Relaxed surfaces of Ca2Fe6O11 (R32)

Miller indices refer to the conventional cell with roughly a = 6.1 Å, c = 62.3 Å. A slab's termination, or an adsorbate's site, needn't be the most stable one. Unless it was free, the lattice is the bulk crystal's, which may come from another functional.

A (1 0 -1 10) slab (18 Ca, 54 Fe and 99 O atoms, net moment 120 μB), relaxed in r2SCAN+U with the first 62 atoms held:
171
Lattice="6.0622 0 0 0.0178 27.3752 0 0 0 26.9165" pbc="T T F"
O 3.99 9.221 11.334
Ca 6.062 15.16 11.297
Ca 3.039 23.073 11.546
Fe 4.521 4.909 11.627
Fe 0.999 11.971 11.639
O 3.847 14.5 11.632
O 5.918 6.273 11.716
O 6.06 3.649 11.761
Fe 1.373 5.09 11.842
O 3.03 6.303 11.832
O 3.048 11.814 11.825
O 6.045 0.113 12.114
O 3.091 3.427 12.077
O 3.024 0.372 12.212
Ca 6.064 8.495 12.283
Fe 1.522 26.239 12.338
Fe 4.554 26.227 12.326
Ca 3.036 16.593 12.376
O 6.072 24.721 12.453
O 0.073 21.664 12.587
O 3.032 24.979 12.55
O 6.042 13.285 12.848
O 6.068 18.788 12.83
Fe 4.414 20.001 12.822
O 3.04 21.44 12.9
O 0.81 10.626 13.023
Fe 4.035 13.115 13.016
O 2.899 18.814 12.955
Fe 1.5 20.181 13.038
Ca 6.058 2.019 13.118
O 0.96 15.867 13.326
Ca 3.034 9.934 13.369
Fe 6.072 23.23 13.69
Fe 3.192 6.743 13.828
O 1.681 7.985 13.763
O 1.567 4.974 13.936
O 4.519 8.139 13.947
O 4.424 5.044 14.023
Fe 3.027 3.572 14.102
Fe 6.066 17.28 14.08
Fe 3.034 0.536 14.348
O 4.285 11.662 14.319
Fe 1.042 14.222 14.349
O 3.046 14.21 14.334
O 1.74 26.432 14.297
O 4.354 26.42 14.285
O 1.724 2.017 14.403
O 4.338 2.026 14.416
O 4.304 16.76 14.4
Fe 6.067 11.165 14.616
Fe 3.042 24.875 14.599
O 4.438 23.402 14.677
O 4.526 20.308 14.752
O 1.58 23.475 14.762
O 1.688 20.47 14.935
Fe 3.202 21.706 14.869
Fe 6.059 5.217 15.009
Ca 3.034 18.515 15.333
O 0.962 12.576 15.37
Ca 6.073 26.428 15.582
Fe 4.033 15.326 15.675
O 0.818 17.854 15.668
O 3.073 2.899 7.67
Ca 4.951 19.645 7.674
O 3.079 0.389 7.762
O 0.719 11.074 7.751
O 2.998 23.722 7.822
O 0.069 2.914 7.885
Fe 1.624 1.632 7.987
Fe 4.532 1.654 8.005
O 6.006 8.6 8.031
O 0.015 21.477 8.029
O 0.045 0.348 8.133
Fe 4.176 8.915 8.156
Fe 4.526 22.719 8.345
Fe 1.419 22.783 8.261
O 6.027 24.108 8.251
Ca 3.055 4.966 8.368
O 3.287 21.1 8.443
Ca 0.041 13.022 8.576
O 3.221 18.224 8.619
O 0.047 18.104 8.706
Ca 3.05 25.826 8.707
O 3.011 15.514 8.847
O 6.022 15.464 8.779
O 3.682 7.218 8.939
Fe 0.978 9.86 8.912
Fe 1.486 16.732 8.916
O 2.898 10.085 8.951
Fe 4.539 16.743 9.041
O 4.079 12.62 9.334
Ca 5.993 6.692 9.419
O 4.699 4.699 9.739
Fe 2.968 19.769 9.729
Fe 0.119 3.409 9.755
O 1.418 4.904 9.83
Fe 0.001 0.126 10.033
O 1.474 1.75 10.01
O 4.651 1.697 10.011
Fe 3.05 13.983 9.999
O 1.328 22.897 10.196
Fe 6.075 24.535 10.198
O 1.233 8.423 10.294
Fe 4.026 10.951 10.308
O 6.063 10.951 10.32
O 4.78 22.915 10.263
O 1.377 25.976 10.301
O 4.717 25.978 10.293
O 1.295 13.447 10.395
Fe 2.976 7.83 10.594
O 1.364 20.021 10.692
O 4.668 19.998 10.703
Fe 0.018 21.48 10.654
O 1.446 17.021 10.772
Fe 0.079 18.417 10.813
O 4.741 17.071 10.897
Fe 3.066 1.843 11.033
Fe 1.532 8.175 15.695
O 3.048 6.897 15.826
O 0.044 9.623 15.768
O 6.016 15.075 15.757
Fe 4.534 8.231 15.852
O 2.982 9.578 15.93
O 3.02 3.57 16.134
O 0.025 6.813 16.066
Ca 3.041 12.112 16.23
O 6.059 3.807 16.267
Fe 1.565 2.273 16.411
Fe 4.492 2.283 16.416
O 3.031 0.772 16.471
O 6.057 1.054 16.472
Ca 6.051 19.942 16.573
O 3.056 25.048 16.613
O 3.003 22.197 16.848
O 5.997 24.766 16.828
O 2.964 16.486 16.872
Fe 1.375 23.423 16.89
Fe 0.879 16.323 16.964
O 5.902 22.199 17.059
Fe 4.463 23.551 17.137
O 3.961 13.98 17.177
Ca 3.072 5.335 17.463
Ca 6.038 13.092 17.5
O 3.902 19.234 17.508
Fe 0.051 9.925 17.726
Fe 3.054 26.653 17.726
O 4.559 11.043 17.824
O 1.403 8.386 17.913
O 4.689 8.4 17.904
Fe 3.033 9.722 17.869
O 1.588 11.057 17.939
Fe 2.757 20.631 17.951
Fe 0.053 6.857 18.103
O 5.86 17.246 18.056
O 1.227 14.73 18.16
Fe 0.017 3.978 18.324
Fe 4.128 17.551 18.332
Fe 6.055 0.914 18.414
O 1.274 2.491 18.356
O 4.791 2.513 18.356
Fe 2.994 15.051 18.429
O 1.241 5.431 18.548
O 1.345 26.823 18.537
O 4.757 26.834 18.537
O 4.893 5.459 18.568
O 1.145 20.357 18.653
Fe 0.056 25.258 18.699
O 1.409 23.868 18.795
O 4.733 23.916 18.997
Ca 0.115 22.166 19.351
O 3.505 16.355 19.555

A (1 0 -1 10) slab (18 Ca, 54 Fe and 99 O atoms, net moment 120 μB), relaxed in r2SCAN+U:
171
Lattice="6.0622 0 0 0.0178 27.3752 0 0 0 27.1398" pbc="T T F"
Fe 4.542 24.935 7.531
Ca 3.028 16.183 7.849
O 2.991 24.167 7.814
O 2.888 18.372 8.03
O 5.973 20.982 7.951
O 5.964 18.388 8.091
O 2.962 20.992 8.119
O 6.017 24.112 8.062
O 5.604 13.443 8.219
Fe 4.447 19.665 8.194
O 1.239 10.346 8.251
Fe 1.429 19.725 8.275
Ca 3.031 9.158 8.477
Fe 4.08 12.674 8.648
O 1.09 15.625 8.595
O 4.627 26.413 8.731
Ca 0.2 0.569 8.765
O 1.75 7.275 8.948
Fe 5.942 22.5 8.972
O 4.507 7.461 9.09
Fe 3.207 6.071 9.228
O 1.837 4.469 9.336
O 4.555 4.535 9.348
O 4.307 10.993 9.31
Fe 6.04 16.937 9.268
O 1.972 1.579 9.413
O 2.947 13.916 9.405
O 4.519 1.654 9.47
Fe 3.217 3.152 9.525
Fe 0.861 13.903 9.483
O 1.865 26.078 9.485
Fe 3.176 0.029 9.633
Fe 0.176 10.626 9.626
O 4.268 16.378 9.635
Fe 2.761 24.236 9.707
O 4.346 22.93 10.042
O 4.394 19.86 10.093
Fe 3.051 21.259 10.055
O 1.417 22.94 10.11
Fe 0.175 4.682 10.185
O 1.59 19.98 10.182
Ca 5.995 25.41 10.384
O 0.878 12.197 10.452
Ca 2.947 18.087 10.585
Fe 1.514 7.731 10.771
O 2.928 9.071 10.824
Fe 3.966 14.911 10.88
O 0.759 17.407 10.922
Fe 4.472 7.917 10.955
O 0.04 9.118 10.993
O 3.082 6.49 11.122
O 5.953 14.742 11.064
O 0.138 0.329 11.271
O 0.139 6.236 11.32
Ca 2.94 11.235 11.445
Fe 1.608 1.627 11.497
Fe 4.766 1.653 11.486
O 3.174 2.885 11.45
O 0.182 3.175 11.461
O 3.23 0.182 11.605
Ca 5.984 19.433 11.677
O 3.186 24.616 11.687
O 3.735 13.419 12.106
O 2.937 16.15 12.056
O 2.935 21.649 12.143
Fe 0.925 15.969 12.228
Fe 1.266 22.764 12.177
Fe 4.437 23.031 12.247
O 6.048 24.284 12.172
O 5.815 21.627 12.278
Ca 3.192 4.838 12.439
Ca 5.964 12.738 12.485
O 3.916 18.722 12.619
Fe 3.118 26.065 12.884
Fe 0.057 9.518 13.004
O 4.599 10.742 12.956
O 1.39 10.932 13.058
O 4.689 7.787 13.169
Fe 0.114 6.451 13.26
O 1.463 7.851 13.295
O 1.426 1.762 13.431
O 4.956 1.803 13.438
Fe 2.962 20.138 13.371
O 1.192 14.451 13.465
O 5.986 17.018 13.543
Fe 0.172 3.342 13.57
Fe 3.995 17.03 13.56
O 1.427 4.922 13.706
O 4.957 4.881 13.7
Fe 2.963 13.919 13.747
O 1.209 19.585 13.67
O 1.481 26.207 13.843
Fe 0.114 0.234 13.876
O 4.707 26.273 13.964
O 1.396 23.126 14.074
Fe 0.067 24.543 14.127
O 4.604 23.327 14.172
Fe 3.102 7.994 14.252
O 3.918 15.335 14.495
Ca 5.962 21.324 14.644
Ca 3.191 1.848 14.7
Fe 4.429 11.029 14.884
O 5.806 12.432 14.854
Fe 0.922 18.088 14.881
O 6.037 9.776 14.959
Fe 1.258 11.297 14.954
O 2.93 12.412 14.98
O 3.742 20.676 15.006
O 2.976 17.918 15.067
O 3.174 9.446 15.444
Ca 5.987 14.629 15.443
O 3.232 6.502 15.531
Fe 1.61 5.059 15.64
O 0.183 3.508 15.676
O 3.175 3.8 15.687
Fe 4.767 5.032 15.652
Ca 2.945 22.818 15.685
O 0.138 0.445 15.817
O 0.14 6.355 15.868
O 3.082 0.193 16.013
O 5.929 19.33 16.061
O 0.058 24.94 16.142
O 0.759 16.687 16.186
Fe 3.966 19.147 16.235
Fe 4.493 26.145 16.181
O 2.954 24.984 16.313
Fe 1.536 26.323 16.361
Ca 2.954 15.979 16.537
Ca 5.982 8.652 16.75
O 0.867 21.857 16.686
O 1.592 14.095 16.942
Fe 0.175 2 16.951
O 1.409 11.127 17.018
O 4.395 14.206 17.029
O 4.338 11.133 17.085
Fe 3.049 12.81 17.067
Fe 2.75 9.83 17.423
Fe 3.179 6.658 17.504
O 4.265 17.658 17.492
Fe 0.18 23.436 17.509
Fe 3.219 3.533 17.613
O 1.853 7.986 17.647
Fe 0.859 20.149 17.63
O 4.521 5.029 17.667
O 1.975 5.107 17.724
O 2.959 20.134 17.677
O 4.555 2.147 17.786
O 1.838 2.213 17.8
Fe 6.057 17.122 17.844
O 4.352 23.048 17.831
Fe 3.206 0.612 17.907
O 4.526 26.599 18.047
Fe 5.933 11.565 18.155
O 1.77 26.777 18.185
Ca 0.201 6.117 18.37
O 4.613 7.649 18.404
O 1.117 18.434 18.501
Fe 4.074 21.382 18.487
Ca 3.053 24.899 18.657
Fe 1.434 14.341 18.852
Fe 4.45 14.401 18.929
O 1.275 23.694 18.864
O 2.965 13.07 19.001
O 5.974 15.677 19.025
O 5.579 20.56 18.962
O 6.006 9.952 19.063
O 2.894 15.688 19.106
O 5.974 13.084 19.174
O 2.98 9.898 19.316
Ca 3.055 17.885 19.277
Fe 4.531 9.131 19.6

A (10-11) slab (12 Ca, 36 Fe and 66 O atoms, net moment 78 μB), relaxed in r2SCAN+U with the first 44 atoms held:
114
Lattice="6.0622 0 0 3.0402 21.1247 0 0 0 25.522" pbc="T T F"
O 3.032 20.19 10.829
Fe 3.201 16.179 10.853
O 1.572 3.873 10.959
O 4.43 3.881 11.07
Ca 6.069 13.853 11.111
O 3.995 8.846 11.262
O 6.08 10.779 11.349
Fe 1.513 0.216 11.361
Fe 4.543 0.219 11.377
Fe 4.075 10.78 11.367
O 3.994 12.714 11.473
Ca 6.07 7.707 11.623
O 4.437 17.678 11.668
O 7.642 17.689 11.779
O 3.023 1.371 11.91
Fe 3.197 5.385 11.885
Fe 6.064 3.458 11.977
O 6.063 1.527 12.138
Fe 3.041 18.93 12.448
O 1.686 6.44 12.543
O 3.04 15.391 12.74
O 4.524 6.461 12.782
O 7.337 12.831 12.864
Fe 3.037 13.439 12.9
O 5.933 15.342 12.857
O 3.053 10.689 13.149
Fe 7.067 10.924 13.088
O 4.353 20.376 13.076
O 7.802 20.379 13.093
Ca 3.039 8.263 13.337
O 6.878 9.029 13.45
Fe 7.448 16.39 13.429
O 3.037 4.471 13.647
Fe 4.534 16.415 13.709
Ca 3.035 2.357 13.825
O 6.13 4.108 13.779
Fe 6.074 0.437 13.983
Ca 6.073 19.639 14.144
O 3.107 17.888 14.189
Fe 1.498 5.58 14.26
O 6.073 17.525 14.318
Fe 4.412 5.605 14.539
O 3.852 13 14.531
Ca 6.067 13.733 14.634
O 4.293 12.254 7.58
O 6.039 14.974 7.61
O 2.971 15.111 7.644
Fe 5.857 13.17 7.781
O 4.625 20.665 7.78
O 7.516 20.684 7.779
Ca 6.048 1.412 8.167
Ca 6.047 7.979 8.197
O 3.827 8.601 8.165
O 6.014 10.205 8.235
Fe 4.181 10.478 8.201
Fe 4.518 16.008 8.368
O 6.043 3.715 8.477
Fe 7.567 15.991 8.532
Fe 3.028 0.015 8.719
O 3.012 3.828 8.671
Ca 3.031 19.367 8.664
O 6.084 17.276 9.027
O 3.065 17.209 9.113
O 6.871 12.587 9.2
Fe 1.402 4.767 9.262
Fe 4.619 4.758 9.265
Ca 2.991 13.346 9.302
O 6.03 6.128 9.427
O 1.701 1.239 9.648
O 4.342 1.256 9.662
Fe 7.095 10.636 9.731
O 2.998 10.913 9.683
Fe 3.072 8.036 9.828
O 3.118 6.134 9.948
O 1.298 8.642 9.897
O 4.492 15.031 10.006
O 7.776 15.1 10.215
Fe 3.004 2.556 10.253
O 6.073 20.043 10.551
Fe 6.069 18.09 10.717
O 6.055 11.278 14.716
O 1.291 1.615 14.904
Fe 4.078 11.018 14.852
O 4.719 1.598 14.966
O 2.92 6.646 15.118
O 6.11 6.65 15.16
Fe 6.113 8.597 15.152
O 4.299 9.097 15.16
O 7.556 15.497 15.23
Fe 6.028 3.149 15.525
O 4.7 15.543 15.482
O 3.387 20.414 15.831
O 1.375 4.317 15.915
Fe 6.203 16.633 16.02
Fe 3.21 18.506 16.009
O 4.645 4.447 16.216
Fe 7.321 11.215 16.327
Ca 2.931 13.98 16.289
O 3.082 11.39 16.39
O 7.202 9.341 16.476
Fe 1.357 0.827 16.644
O 6.977 12.966 16.655
O 4.828 17.986 16.843
O 7.641 17.954 16.806
Fe 4.253 1.352 16.853
O 6.094 20.974 16.851
Ca 3.12 7.894 16.994
Fe 2.856 4.389 17.091
Fe 6.236 5.911 17.078
O 5.997 1.875 17.315
O 2.862 2.472 17.298
Fe 6.257 19.142 17.254
O 5.01 6.979 17.73
O 1.978 5.864 17.807

A (0001) slab (6 Ca, 18 Fe and 33 O atoms, net moment 40.1 μB), relaxed in r2SCAN+U with the first 35 atoms held:
57
Lattice="6.0622 0 0 -3.034 5.2483 0 0 0 36.0723" pbc="T T F"
O -3.01 5.237 12.068
O 3.119 0.086 12.44
O 1.592 2.504 12.442
O 4.45 2.616 12.441
Fe 0.022 3.485 12.939
Fe 3.054 1.735 13.624
Ca -3.011 5.234 14.189
O 0.022 3.484 14.877
O 1.752 0.972 15.013
O 4.366 0.989 15.012
O 3.044 3.244 15.013
Fe -1.496 2.618 16.116
Fe 1.534 2.602 16.117
Fe 0.03 5.235 16.118
O 0.013 1.975 17.221
O -1.28 4.246 17.222
O 1.334 4.231 17.222
O 3.054 1.735 17.358
Ca -3.009 5.233 18.046
Fe 0.023 3.484 18.611
Fe 3.055 1.735 19.295
O 1.42 2.604 19.793
O -1.438 2.715 19.794
O 0.087 5.134 19.794
O -3.007 5.235 20.166
Fe 0.188 1.667 21.224
Fe -1.631 4.252 21.223
Fe 1.517 4.532 21.221
O 1.514 0.684 22.221
O 4.739 0.923 22.221
O 0.026 3.484 22.162
O 2.914 3.592 22.213
Ca 3.06 1.735 23.559
Ca -3.004 5.229 23.972
Fe 0.029 3.483 24.121
O 3.982 3.187 7.568
O 0.807 5.233 7.569
Fe 3.409 1.611 8.163
Ca 2.931 4.98 8.253
Ca -0.102 3.53 8.719
O -0.081 1.519 9.851
O 3.056 1.69 10.115
O 1.651 4.227 10.074
O -1.567 4.476 10.056
Fe 4.554 0.658 11.007
Fe 1.399 0.928 10.976
Fe 3.166 3.502 11.07
O 1.046 2.035 24.737
O -1.762 3.416 24.659
O 0.771 5.075 24.717
Fe 1.502 2.11 26.636
Fe -1.925 3.535 26.633
Fe 0.594 5.077 26.66
O 1.618 0.166 26.824
O 2.249 3.995 26.779
O 3.495 1.734 26.9
O -0.07 3.206 27.054

A (10-14) slab (18 Ca, 54 Fe and 99 O atoms, net moment 116.4 μB), relaxed in r2SCAN+U with the first 80 atoms held:
171
Lattice="6.0622 0 0 0.012 22.1859 0 0 0 30.5885" pbc="T T F"
O 5.923 6.303 11.879
O 3.994 12.997 11.889
O 3.035 6.288 11.997
Fe 3.04 0.001 12.243
O 0.018 11.087 12.225
Fe 4.075 11.092 12.243
O 3.04 15.897 12.49
O 3.995 9.188 12.596
O 5.933 15.877 12.616
O 1.73 1.36 12.833
O 4.343 1.365 12.848
Fe 1.386 17.03 12.924
Ca 0.011 20.356 12.853
Fe 3.032 2.919 13.118
Fe 3.037 14.038 13.106
Ca 0.007 8.166 13.216
O 1.275 13.438 13.214
Fe 4.534 17.12 13.19
O 3.107 18.665 13.31
O 1.572 4.284 13.474
O 0.011 18.343 13.52
O 4.43 4.318 13.58
Fe 1.005 11.638 13.881
Fe 3.197 5.971 14.017
O 3.053 11.424 13.996
O 3.044 21.561 14.297
O 1.686 7.152 14.409
O 6.066 21.766 14.482
Fe 0.002 4.12 14.562
O 4.524 7.228 14.636
Fe 1.513 0.825 14.727
Fe 4.543 0.831 14.742
O 0.816 9.881 14.68
Ca 6.067 14.732 14.722
Ca 3.039 9.111 14.75
O 3.852 13.996 14.794
O 1.498 16.615 14.833
Fe 3.044 19.722 14.908
O 3.023 2.076 14.988
O 4.722 16.699 15.063
O 0.001 2.282 15.174
O 6.047 12.422 15.485
Fe 0.173 17.874 15.45
Fe 4.041 12.202 15.579
O 3.037 5.498 15.946
O 1.409 19.523 15.889
O 4.614 19.56 15.995
O 0.068 5.177 16.159
Ca 3.041 15.675 16.249
Fe 1.498 6.72 16.28
O 4.29 10.375 16.264
Fe 0.011 9.803 16.36
Fe 0.013 20.924 16.352
Fe 4.412 6.811 16.545
O 1.313 0.291 16.621
O 4.762 0.298 16.638
Ca 3.035 3.486 16.617
O 2.895 7.959 16.859
O 0.965 14.653 16.869
O 0.007 7.945 16.977
Fe 0.012 1.657 17.224
Fe 1.047 12.748 17.223
O 3.052 12.743 17.205
O 0.012 17.554 17.47
O 0.967 10.844 17.576
O 2.904 17.533 17.596
O 1.315 3.021 17.828
O 4.764 3.017 17.813
Ca 3.045 22.013 17.833
Fe 4.42 18.687 17.904
Fe 0.004 4.575 18.098
Fe 0.009 15.694 18.086
Ca 3.042 9.823 18.196
O 4.309 15.094 18.194
Fe 1.506 18.777 18.17
O 0.078 20.322 18.29
O 4.606 5.941 18.454
O 3.045 19.999 18.5
O 1.401 5.974 18.561
Fe 4.039 13.294 18.861
O 6.044 14.361 7.62
O 2.873 14.469 7.639
O 4.299 11.709 8.243
Fe 5.863 12.633 8.227
Fe 4.517 15.556 8.164
Fe 1.52 15.549 8.253
Ca 3.007 4.878 8.389
O 0.03 16.791 8.466
O 2.957 16.776 8.539
O 4.47 3.01 8.733
O 1.58 3.07 8.708
Fe 6.053 3.992 9.212
Fe 4.209 10.082 9.232
O 6.019 9.761 9.327
O 3.061 20.095 9.398
O 4.739 5.517 9.509
O 0.052 19.789 9.512
O 1.369 5.615 9.611
O 3.736 8.313 9.599
O 6.059 0.169 9.672
Fe 3.011 2.344 9.667
O 0.799 12.346 9.729
Ca 2.972 13.123 9.68
Fe 4.666 21.087 9.733
Ca 6.016 7.43 9.832
Fe 1.509 21.169 9.77
O 4.442 14.955 9.948
Fe 0.026 17.98 9.936
O 1.667 15.03 10.106
O 2.954 0.552 10.233
Fe 3.098 16.315 10.496
O 2.999 10.849 10.589
Fe 1.028 10.53 10.667
O 1.627 17.825 11.033
O 4.451 17.83 10.974
O 6.053 3.732 11.128
O 3.039 3.586 11.222
Fe 3.054 8.12 11.338
Ca 6.05 14.029 11.306
Fe 3.066 19.231 11.306
Ca 0.004 1.562 11.409
Fe 4.541 5.038 11.411
O 1.292 8.695 11.356
Fe 1.399 5.124 11.528
O 4.363 20.805 11.633
O 1.754 20.78 11.662
O 0.008 13.097 18.921
Fe 0.19 7.62 18.998
O 5.978 0.994 19.27
O 4.721 8.747 19.371
O 3.004 1.26 19.466
Fe 3.043 5.748 19.525
O 1.466 8.931 19.539
Fe 4.597 2.407 19.708
Ca 6.05 10.856 19.737
O 3.876 11.555 19.71
O 0.888 15.69 19.705
Ca 3.029 16.421 19.721
Fe 1.463 2.469 19.775
O 4.508 18.306 19.899
Fe 0.012 21.359 19.917
O 6.011 3.703 20.13
O 1.656 18.39 20.129
O 3.085 3.932 20.181
O 3.029 14.125 20.348
Fe 3.129 19.634 20.364
Fe 1.029 13.798 20.491
O 4.4 21.13 20.842
O 1.69 21.161 20.783
O 0.222 7.244 21.08
O 1.375 12.019 21.062
Fe 2.998 0.328 21.158
O 3.46 6.645 21.23
Fe 4.517 8.483 21.23
Ca 5.978 17.063 21.162
Fe 1.345 8.776 21.431
Fe 3.104 11.477 21.449
Ca 5.629 5.298 21.59
O 4.322 1.788 21.693
O 5.844 9.698 21.831
O 5.98 14.523 21.837
O 1.685 1.679 21.896
O 3.017 9.553 21.883
Fe 4.209 14.389 21.854
O 3.952 16.13 21.85
Fe 2.907 3.19 22.013
O 3.897 12.793 22.504
Fe 2.79 5.613 22.712
O 1.357 4.378 22.778
Ca 5.979 2.593 22.892
O 4.195 4.263 23.046

A (0001) slab (12 Ca, 36 Fe and 66 O atoms, net moment 80 μB), relaxed in r2SCAN+U with the first 70 atoms held:
114
Lattice="6.0622 0 0 0.0058 10.4967 0 0 0 36.5707" pbc="T T F"
O 6.029 1.977 12.291
O 1.288 4.231 12.292
O 4.738 4.248 12.291
O 3.001 7.225 12.291
O 1.709 9.497 12.291
O 4.322 9.479 12.292
O 3.007 1.736 12.428
O 6.041 6.985 12.428
Ca 3.008 5.234 13.115
Ca 6.042 10.482 13.115
Fe 6.039 3.485 13.681
Fe 3.01 8.733 13.681
Fe 3.007 1.735 14.365
Fe 6.041 6.984 14.365
O 1.373 2.604 14.864
O 4.577 2.716 14.862
O 0.042 5.134 14.864
O 4.407 7.852 14.864
O 1.549 7.964 14.862
O 3.076 10.382 14.864
O 3.009 5.232 15.236
O 6.043 10.48 15.236
Fe 0.137 1.667 16.29
Fe 4.383 4.251 16.294
Fe 1.469 4.533 16.292
Fe 3.171 6.915 16.29
Fe 1.355 9.5 16.294
Fe 4.503 9.781 16.292
O 6.037 3.482 17.232
O 3.009 8.731 17.232
O 1.461 0.684 17.29
O 4.685 0.928 17.283
O 2.868 3.595 17.291
O 4.495 5.932 17.29
O 1.657 6.177 17.283
O 5.902 8.843 17.291
Ca 3.005 1.731 18.629
Ca 6.039 6.979 18.629
Ca 3.003 5.232 19.041
Ca 6.037 10.481 19.041
Fe 6.035 3.48 19.19
Fe 3.007 8.728 19.19
O 0.929 1.997 19.794
O 4.273 3.394 19.794
O 0.787 5.068 19.763
O 3.963 7.245 19.794
O 1.244 8.642 19.794
O 3.821 10.316 19.763
O 2.983 5.227 21.474
O 6.017 10.476 21.474
Fe 1.011 1.731 21.713
O 3.015 1.713 21.713
Fe 4.002 3.458 21.712
Fe 0.976 5.247 21.713
Fe 4.045 6.98 21.713
O 6.049 6.961 21.713
Fe 0.974 8.706 21.712
Fe 4.01 10.496 21.713
O 6.051 3.5 21.951
O 3.023 8.748 21.951
O 0.931 1.465 23.632
O 3.813 3.661 23.631
O 3.965 6.714 23.632
O 0.785 8.91 23.631
O 4.254 0.073 23.663
O 1.225 5.321 23.663
Fe 3.008 5.231 24.235
Fe 6.042 10.479 24.235
Ca 6.037 3.485 24.384
Ca 3.009 8.733 24.384
O 1.214 2.178 7.85
O 4.179 3.191 7.824
O 0.549 5.313 7.78
Fe 5.999 3.528 8.152
Fe 2.917 2.076 8.741
Ca 2.95 5.134 8.841
Fe 0.106 6.702 8.916
Ca 0.081 0.186 8.964
O 0.027 8.463 9.743
O 4.311 1.048 9.879
O 4.685 6.151 9.978
O 3.035 8.734 10.043
O 1.694 0.955 10.135
O 6.021 3.505 10.072
O 2.928 3.396 10.177
O 1.43 6.174 10.183
Fe 1.551 7.932 11.141
Fe 4.467 7.884 11.103
Fe 3.053 10.444 11.1
Fe 4.532 2.627 11.169
Fe 1.493 2.574 11.253
Fe 6.053 5.239 11.288
Ca 6.04 6.982 24.612
Ca 3.009 1.708 24.85
O 4.612 2.678 26.126
O 1.454 2.791 26.104
O 5.958 5.2 26.083
O 1.555 7.756 26.144
O 6.03 0.113 26.218
O 2.996 5.129 26.172
O 4.544 7.832 26.177
O 2.947 10.327 26.199
Fe 0.03 1.924 26.979
Fe 4.605 4.381 27.174
Fe 1.335 4.453 27.153
Fe 1.534 9.392 27.162
Fe 4.443 9.454 27.174
Fe 2.991 6.92 27.4
Fe 5.981 7.029 27.754
O 6.04 3.394 28.189
O 1.452 6.032 28.237
O 6.027 8.868 28.208
O 4.486 5.992 28.251
O 3.002 8.705 28.254
